Relaxed point defects in YGa2 (P6/mmm)

Each is one defect in a periodic cell, named by the atoms that it adds and removes. Nearby atoms may have rearranged, and its site needn't be the most stable one. Unless it was free, the lattice is the bulk crystal's, which may come from another functional.

Tl in place of one Y atom (Ga32TlY15), relaxed in r2SCAN:
48
Lattice="-6.2637 3.6163 -8.2704 2.0879 -10.849 0 4.1758 -21.698 16.5408" pbc="T T T"
Ga -4.176 -2.413 -6.246
Ga -4.178 -4.805 -6.078
Y -2.088 -3.616 -4.135
Y -4.181 -0.009 -4.135
Ga -2.103 -1.212 -2.192
Ga -0.016 -9.634 -2.128
Ga -2.091 -8.436 -2.054
Ga -2.088 -6.026 -2.072
Ga -4.175 -4.821 -2.072
Ga -2.086 -13.259 -2.025
Y -2.121 -10.847 0
Y -0.018 -7.205 0
Y -2.1 -3.637 0
Tl 0 0 0
Ga -2.086 -13.259 2.025
Ga 0 -4.819 2.025
Ga 0 -16.875 2.072
Ga -2.087 -15.67 2.072
Ga -0.016 -9.634 2.128
Ga -2.091 -8.436 2.054
Ga 2.09 -13.276 2.192
Ga -0.016 -12.061 2.192
Y 0 -14.465 4.135
Y -2.093 -10.858 4.135
Y 2.088 -10.849 4.148
Y 0.005 -7.223 4.135
Ga 0.016 -19.296 6.143
Ga 0.016 -16.87 6.078
Ga -2.09 -15.654 6.078
Ga 0 -24.111 6.246
Ga 2.091 -20.494 6.216
Ga 2.086 -15.672 6.246
Ga 2.087 -13.261 6.199
Ga 0 -12.056 6.199
Y 0.018 -21.725 8.27
Y 2.121 -18.084 8.27
Y 0.012 -14.445 8.27
Y 2.088 -10.849 8.27
Ga 4.175 -24.11 10.342
Ga 2.088 -22.905 10.342
Ga 2.091 -20.494 10.324
Ga 2.086 -15.672 10.295
Ga 0.016 -19.296 10.398
Ga 2.103 -27.719 10.463
Y 4.176 -21.698 12.392
Y 2.093 -18.072 12.406
Ga 4.178 -24.125 14.349
Ga 4.176 -26.517 14.516
